Relaxed structures from a DFT study of interstitial F in amorphous In-Ga-Zn oxide (In:Ga:Zn = 1:3:6)

They can include metastable forms and reference structures, such as a clean host or a free molecule. Learned potentials proposed many of the starting structures, and made any amorphous part.

A periodic cell (FGa21In7O84Zn42, charge -1), relaxed in r2SCAN:
155
Lattice="12.533 0 0 0 12.533 0 0 0 12.533" pbc="T T T"
Zn 12.194 8.649 0.027
Zn 10.734 2.593 0.186
Ga 12.411 5.533 0.198
Ga 5.642 9.849 0.178
Zn 8.174 0.616 0.43
O 1.67 5.165 0.409
In 8.225 4.471 0.561
Zn 2.596 11.087 0.555
Zn 9.799 10.336 0.722
O 6.189 4.934 0.793
O 11.755 10.403 0.797
O 3.774 7.542 0.911
O 8.214 9.335 1.028
O 11.479 4.206 1.069
O 8.428 2.489 1.233
O 12.014 7.073 1.244
O 11.259 1.062 1.262
Zn 4.787 0.955 1.532
O 6.707 0.305 1.75
Zn 2.711 6.117 1.651
O 1.86 9.687 1.655
O 3.062 0.029 1.786
O 5.112 10.095 1.907
O 8.816 5.602 2.223
Zn 10.446 6.528 2.23
Zn 5.509 4.269 2.445
Zn 0.182 10.409 2.457
Zn 7.296 1.912 2.739
In 3.457 8.929 2.7
O 5.12 2.427 2.776
Zn 8.121 8.871 2.839
Zn 12.175 4.053 2.894
F 10.019 10.53 2.88
Zn 6.088 11.43 2.926
Ga 11.444 0.86 3.047
O 4.034 5.384 3.001
Zn 0.295 7.379 3.096
O 0.318 12.205 3.234
O 2.104 7.005 3.355
Ga 2.153 12.399 3.374
O 9.702 7.857 3.495
O 11.701 5.838 3.676
O 9.834 0.438 3.838
O 1.387 4.014 3.797
O 11.496 2.52 3.927
Ga 8.176 6.024 3.93
O 12.456 9.139 3.917
O 7.491 10.471 3.936
O 6.605 4.986 4.018
O 7.123 7.585 3.951
Zn 5.344 6.556 4.071
Ga 2.558 5.324 4.192
O 5.082 0.111 4.325
Ga 4.279 1.822 4.329
O 2.603 10.834 4.33
O 2.494 1.379 4.366
O 4.494 8.337 4.351
Ga 9.095 11.407 4.406
O 7.674 2.218 4.554
Ga 10.739 8.837 4.614
Zn 9.602 2.209 4.686
Zn 0.989 2.565 5.019
Zn 1.246 9.785 5.305
Zn 6.559 3.532 5.371
O 9.3 5.469 5.398
Ga 11.159 5.878 5.424
In 6.39 9.04 5.381
O 10.101 10.284 5.532
O 4.685 3.05 5.627
Zn 3.832 11.486 5.67
Zn 6.455 12.492 5.665
O 3.218 5.544 5.869
O 11.281 7.636 5.941
O 8.326 12.099 6.028
Zn 3.61 7.5 6.055
O 0.039 1.312 6.317
O 5.506 10.749 6.258
O 5.564 7.267 6.365
O 11.868 4.658 6.534
O 2.16 8.569 6.506
O 9.531 2.734 6.642
O 1.935 3.288 6.928
Ga 3.69 3.935 6.946
O 0.262 10.529 6.924
Ga 8.962 4.49 6.994
O 7.123 4.561 6.963
O 7.761 9.363 6.978
O 3.402 0.236 7.058
Zn 11.456 2.763 7.107
O 6.369 1.058 7.31
Ga 9.221 10.709 7.256
Ga 12.22 12.257 7.268
Zn 1.92 1.404 7.428
Zn 11.665 8.814 7.359
Ga 6.097 5.994 7.498
In 8.451 0.984 7.588
O 10.444 12.247 7.754
Zn 0.779 4.629 7.87
Zn 6.457 10.642 7.987
Ga 4.726 0.958 8.099
Zn 1.655 9.293 8.136
O 4.589 5.157 8.178
O 10.05 9.332 8.308
O 4.125 2.632 8.503
Zn 8.351 8.334 8.491
O 0.721 0.482 8.728
O 9.426 5.111 8.704
O 8.051 11.551 8.706
O 12.043 3.395 8.879
O 7.051 6.787 8.926
O 0.004 8.386 9.047
O 5.203 9.661 9.014
O 1.607 5.859 9.105
O 9.259 1.753 9.281
Zn 3.449 6.048 9.526
O 2.332 10.352 9.498
Zn 5.118 3.727 9.694
O 4.732 12.416 9.683
Zn 10.489 0.291 9.752
Ga 7.995 5.444 9.844
Zn 0.312 2.059 9.997
O 7.023 3.879 9.991
Zn 10.794 4.343 10.011
Zn 10.983 9.473 10.021
Ga 4.046 10.659 9.956
Zn 0.993 11.565 10.02
Ga 0.492 6.948 10.096
Zn 5.968 8.292 10.082
O 7.896 9.09 10.218
O 11.611 11.27 10.338
Ga 8.223 2.554 10.517
O 4.205 7.432 10.565
Zn 8.123 11.041 10.634
O 4.179 4.781 11.049
O 11.881 5.724 10.956
O 11.397 1.441 11.133
O 1.786 2.521 11.078
Ga 5.686 0.307 11.238
O 7.231 1.257 11.286
O 9.477 3.607 11.434
O 1.125 7.898 11.545
Zn 2.505 4.11 11.611
O 8.239 6.045 11.558
O 10.426 8.666 11.665
O 6.419 11.202 11.71
Zn 2.931 8.385 11.81
O 3.906 10.171 11.811
Zn 2.59 1.078 11.93
O 1.4 12.111 11.896
In 8.435 8.06 11.954
O 6.229 8.168 12.139
O 9.334 11.853 12.056
O 4.447 1.21 12.195
In 5.118 6.342 12.27
In 11.774 12.247 12.295

A periodic cell (FGa21In7O84Zn42, charge -1), relaxed in HSE06:
155
Lattice="12.533 0 0 0 12.533 0 0 0 12.533" pbc="T T T"
Zn 12.17 8.633 0.029
Zn 10.738 2.592 0.186
Ga 12.417 5.53 0.198
Ga 5.617 9.848 0.158
Zn 8.155 0.616 0.419
O 1.674 5.179 0.403
In 8.215 4.48 0.555
Zn 2.595 11.077 0.564
Zn 9.797 10.325 0.699
O 6.186 4.95 0.776
O 11.753 10.397 0.799
O 3.777 7.533 0.9
O 8.245 9.284 1.028
O 11.499 4.199 1.068
O 8.404 2.504 1.213
O 12.014 7.061 1.248
O 11.225 1.041 1.259
Zn 4.798 0.974 1.526
Zn 2.712 6.115 1.657
O 1.883 9.689 1.685
O 3.049 0.058 1.766
O 6.703 0.302 1.752
O 5.103 10.098 1.888
O 8.815 5.598 2.215
Zn 10.453 6.51 2.246
Zn 5.507 4.287 2.434
Zn 0.187 10.406 2.458
Zn 7.296 1.917 2.73
In 3.481 8.902 2.677
O 5.127 2.441 2.774
Zn 8.137 8.869 2.848
Zn 12.182 4.045 2.9
F 9.999 10.517 2.884
Zn 6.093 11.42 2.919
Ga 11.441 0.852 3.039
O 4.036 5.391 3.003
Zn 0.296 7.375 3.108
O 0.327 12.216 3.201
O 2.103 6.995 3.353
Ga 2.155 12.413 3.364
O 9.707 7.837 3.511
O 11.707 5.83 3.689
O 1.398 4.016 3.797
O 9.854 0.419 3.859
O 11.51 2.503 3.92
Ga 8.185 6.028 3.925
O 12.449 9.137 3.921
O 7.49 10.469 3.94
O 6.616 4.992 4.004
O 7.134 7.586 3.965
Zn 5.355 6.552 4.094
Ga 2.565 5.322 4.189
O 5.094 0.122 4.321
O 2.508 1.391 4.347
Ga 4.291 1.827 4.323
O 4.498 8.338 4.335
O 2.588 10.874 4.345
Ga 9.099 11.396 4.414
O 7.691 2.23 4.538
Ga 10.74 8.825 4.621
Zn 9.612 2.189 4.701
Zn 0.998 2.559 5.012
Zn 1.246 9.805 5.306
Zn 6.569 3.539 5.355
O 9.303 5.464 5.398
Ga 11.157 5.873 5.432
In 6.392 9.034 5.38
O 10.09 10.264 5.535
O 4.696 3.051 5.623
Zn 3.838 11.504 5.668
Zn 6.458 12.48 5.672
O 3.228 5.545 5.859
O 11.287 7.628 5.943
Zn 3.599 7.508 6.039
O 8.334 12.097 6.033
O 5.508 10.738 6.241
O 0.047 1.314 6.333
O 5.563 7.262 6.349
O 11.862 4.661 6.546
O 2.173 8.598 6.506
O 9.531 2.728 6.655
O 1.949 3.294 6.935
Ga 3.701 3.933 6.939
O 7.128 4.572 6.95
O 0.25 10.538 6.927
Ga 8.961 4.483 6.99
O 7.755 9.359 6.972
O 3.411 0.252 7.058
Zn 11.458 2.767 7.127
O 6.377 1.04 7.318
Ga 9.217 10.706 7.258
Ga 12.218 12.264 7.284
Zn 1.918 1.404 7.43
Zn 11.653 8.816 7.358
Ga 6.098 5.996 7.488
In 8.45 0.967 7.599
O 10.444 12.245 7.761
Zn 0.783 4.627 7.874
Zn 6.454 10.633 7.974
Ga 4.732 0.965 8.098
Zn 1.637 9.312 8.134
O 4.593 5.161 8.167
O 10.043 9.332 8.307
O 4.143 2.638 8.498
Zn 8.348 8.336 8.486
O 0.717 0.493 8.738
O 9.42 5.109 8.699
O 8.052 11.54 8.7
O 12.054 3.397 8.898
O 7.051 6.779 8.915
O 0.002 8.382 9.039
O 5.202 9.673 9.022
O 1.605 5.872 9.105
O 9.239 1.737 9.286
Zn 3.451 6.038 9.52
O 2.334 10.384 9.479
Zn 5.124 3.738 9.692
O 4.737 12.422 9.678
Zn 10.489 0.289 9.761
Ga 7.993 5.441 9.837
Ga 4.042 10.672 9.947
Zn 0.32 2.064 10.027
O 7.029 3.879 9.983
Zn 10.794 4.36 10.008
Zn 10.991 9.476 10.014
Zn 0.997 11.583 10.038
Ga 0.491 6.954 10.096
Zn 5.962 8.293 10.074
O 7.888 9.079 10.217
O 11.613 11.27 10.351
Ga 8.221 2.555 10.519
O 4.208 7.423 10.562
Zn 8.095 11.032 10.632
O 4.179 4.786 11.048
O 11.887 5.732 10.961
O 11.394 1.43 11.143
Ga 5.672 0.316 11.235
O 1.759 2.515 11.16
O 7.215 1.265 11.279
O 9.469 3.611 11.431
O 8.237 6.047 11.548
O 1.117 7.916 11.534
Zn 2.522 4.1 11.633
O 10.415 8.661 11.649
O 6.395 11.207 11.708
Zn 2.93 8.372 11.796
O 3.891 10.168 11.798
In 8.431 8.054 11.94
O 1.385 12.104 11.92
Zn 2.56 1.084 12.036
O 9.313 11.841 12.049
O 6.221 8.174 12.132
O 4.439 1.213 12.194
In 5.12 6.351 12.26
In 11.77 12.24 12.302
